Relaxed structures: Fm-3m CaF2(111) on P63/mmc Li3P(0001)

4 cells of CaF2(111) on 3 of Li3P(0001), with [1-10] along [1-100]; the film is strained by −4.7% and −4.7% in the plane and +5.3% along its normal. The learned potential PET-MAD placed the film on the substrate, for up to three pairs of terminations. DFT then relaxed up to 6 Å on each side of the interface, with the rest of the substrate held and the rest of the film rigid, and the same atoms of each slab alone.

The interface (24 Ca, 48 F, 54 Li and 18 P atoms), relaxed in r2SCAN+rVV10:
144
Lattice="0 7.3111 0 -6.3316 -3.6555 0 0 0 56" pbc="T T F"
Li -4.22 -2.435 7.382
Li -6.33 1.22 7.382
Li -2.109 1.22 7.382
P -2.111 -1.218 8.516
P -4.222 2.437 8.516
P -0.001 2.437 8.516
Li -4.221 0 8.629
Li 0 0 8.629
Li -2.111 3.655 8.629
Li -4.223 -2.437 9.805
Li -2.112 1.218 9.805
Li -0.002 4.874 9.805
Li -2.113 -1.218 11.041
Li -4.223 2.437 11.041
Li -0.002 2.437 11.041
P -4.221 -2.437 12.279
Li -4.221 0 12.279
Li 0 0 12.279
P -2.11 1.219 12.279
Li -2.11 3.656 12.279
P 0 4.874 12.279
Li -2.11 -1.218 13.53
Li -4.221 2.437 13.53
Li 0 2.437 13.53
Li -4.221 -2.437 14.795
Li -2.11 1.219 14.795
Li 0 4.874 14.795
P -2.11 -1.218 16.046
Li -4.221 0 16.046
Li 0 0 16.046
P -4.221 2.437 16.046
P 0 2.437 16.046
Li -2.11 3.656 16.046
Li -4.221 -2.437 17.297
Li -2.11 1.219 17.297
Li 0 4.874 17.297
Li -2.11 -1.218 18.562
Li -4.221 2.437 18.562
Li 0 2.437 18.562
P -4.221 -2.437 19.813
Li -4.221 0 19.813
Li 0 0 19.813
P -2.11 1.219 19.813
Li -2.11 3.656 19.813
P 0 4.874 19.813
Li -2.11 -1.218 21.064
Li -4.221 2.437 21.064
Li 0 2.437 21.064
Li -4.221 -2.437 22.329
Li -2.11 1.219 22.329
Li 0 4.874 22.329
Li -4.221 0 23.523
Li -2.11 3.655 23.475
Li 0.001 0 23.616
P -4.223 2.442 23.578
P -0.003 2.432 23.578
P -2.104 6.092 23.578
Li -2.253 1.306 24.845
Li -0.004 4.704 24.844
Li -4.07 4.954 24.845
Li -6.304 -1.666 26.085
Li -1.733 -0.975 26.085
Li -4.621 2.639 26.085
Li -2.108 3.653 26.879
Li -4.218 -0.002 27.137
P -2.031 1.184 27.372
P -4.284 4.822 27.372
P -0.008 4.953 27.37
Li -6.328 3.652 28.114
Li -3.826 2.39 28.448
Li -0.153 2.797 28.448
Li -2.341 5.771 28.448
F -3.298 1.959 30.298
F -0.041 3.466 30.297
F -6.325 3.65 30.257
F -2.973 5.53 30.296
Ca -5.174 -1.891 31.123
Ca -2.1 0.107 31.125
Ca -5.368 1.771 31.129
Ca -2.103 3.651 31.244
F -4.214 -0.005 31.975
F -1.015 1.821 32.051
F -4.232 3.625 32.052
F -1.064 5.508 32.053
F -5.25 -1.829 33.587
F -2.116 0.011 33.587
F -5.276 1.805 33.587
F -2.103 3.651 33.6
Ca -4.214 -0.005 34.452
Ca -1.037 1.822 34.458
Ca -4.22 3.643 34.458
Ca -1.053 5.489 34.458
F -6.326 -0.002 35.319
F -3.156 1.824 35.319
F -6.324 3.651 35.318
F -3.159 5.476 35.319
F -4.214 -0.005 36.883
F -1.048 1.823 36.883
F -4.214 3.651 36.883
F -1.048 5.479 36.883
Ca -6.324 -0.005 37.745
Ca -3.158 1.823 37.745
Ca -6.324 3.651 37.745
Ca -3.158 5.478 37.745
F -5.269 -1.833 38.607
F -2.103 -0.006 38.607
F -5.269 1.822 38.607
F -2.103 3.65 38.607
F -6.324 -0.005 40.182
F -3.158 1.823 40.182
F -6.324 3.651 40.182
F -3.158 5.479 40.182
Ca -5.269 -1.833 41.045
Ca -2.103 -0.005 41.045
Ca -5.269 1.823 41.045
Ca -2.103 3.651 41.045
F -4.213 -0.005 41.907
F -1.048 1.822 41.907
F -4.213 3.65 41.907
F -1.048 5.478 41.907
F -5.271 -1.835 43.482
F -2.105 -0.007 43.482
F -5.271 1.821 43.482
F -2.105 3.649 43.482
Ca -4.219 -0.006 44.352
Ca -1.054 1.822 44.352
Ca -4.219 3.65 44.352
Ca -1.054 5.478 44.352
F -6.326 -0.007 45.212
F -3.161 1.821 45.212
F -6.326 3.649 45.212
F -3.161 5.477 45.212
F -4.21 -0.003 46.765
F -1.044 1.825 46.765
F -4.21 3.652 46.765
F -1.044 5.48 46.765
Ca -6.321 -0.005 47.64
Ca -3.155 1.823 47.64
Ca -6.321 3.65 47.64
Ca -3.155 5.478 47.64
F -5.264 -1.829 48.544
F -2.099 -0.001 48.544
F -5.264 1.826 48.544
F -2.099 3.654 48.544

The strained slab of Fm-3m CaF2(111) alone (24 Ca and 48 F atoms), relaxed in r2SCAN+rVV10:
72
Lattice="0 7.3111 0 -6.3316 -3.6555 0 0 0 32" pbc="T T F"
F -6.32 -0.005 6.877
F -3.153 1.823 6.877
F -6.319 3.651 6.876
F -3.153 5.478 6.877
Ca -5.264 -1.833 7.769
Ca -2.098 -0.005 7.769
Ca -5.264 1.823 7.769
Ca -2.098 3.651 7.771
F -4.209 -0.005 8.636
F -1.043 1.822 8.637
F -4.21 3.651 8.637
F -1.042 5.479 8.637
F -5.265 -1.832 10.191
F -2.099 -0.004 10.19
F -5.264 1.824 10.191
F -2.099 3.651 10.19
Ca -4.21 -0.004 11.055
Ca -1.044 1.824 11.055
Ca -4.21 3.652 11.055
Ca -1.044 5.479 11.055
F -6.321 -0.004 11.919
F -3.154 1.824 11.919
F -6.32 3.652 11.919
F -3.154 5.479 11.919
F -4.211 -0.003 13.487
F -1.045 1.825 13.487
F -4.211 3.653 13.487
F -1.045 5.481 13.487
Ca -6.321 -0.003 14.349
Ca -3.155 1.825 14.349
Ca -6.321 3.652 14.349
Ca -3.155 5.48 14.349
F -5.266 -1.831 15.211
F -2.1 -0.004 15.211
F -5.266 1.824 15.211
F -2.1 3.652 15.211
F -6.322 -0.003 16.786
F -3.156 1.825 16.786
F -6.322 3.653 16.786
F -3.156 5.481 16.786
Ca -5.266 -1.831 17.648
Ca -2.1 -0.003 17.648
Ca -5.266 1.825 17.648
Ca -2.1 3.652 17.648
F -4.211 -0.004 18.51
F -1.045 1.824 18.51
F -4.211 3.652 18.51
F -1.045 5.48 18.51
F -5.269 -1.833 20.086
F -2.103 -0.005 20.086
F -5.269 1.823 20.086
F -2.103 3.651 20.086
Ca -4.217 -0.004 20.956
Ca -1.051 1.824 20.956
Ca -4.217 3.652 20.956
Ca -1.051 5.479 20.956
F -6.324 -0.005 21.815
F -3.158 1.823 21.815
F -6.324 3.651 21.815
F -3.158 5.479 21.815
F -4.207 -0.001 23.368
F -1.041 1.826 23.368
F -4.207 3.654 23.368
F -1.041 5.482 23.368
Ca -6.319 -0.003 24.244
Ca -3.153 1.824 24.244
Ca -6.319 3.652 24.244
Ca -3.153 5.48 24.244
F -5.262 -1.827 25.148
F -2.096 0.001 25.148
F -5.262 1.828 25.148
F -2.096 3.656 25.148
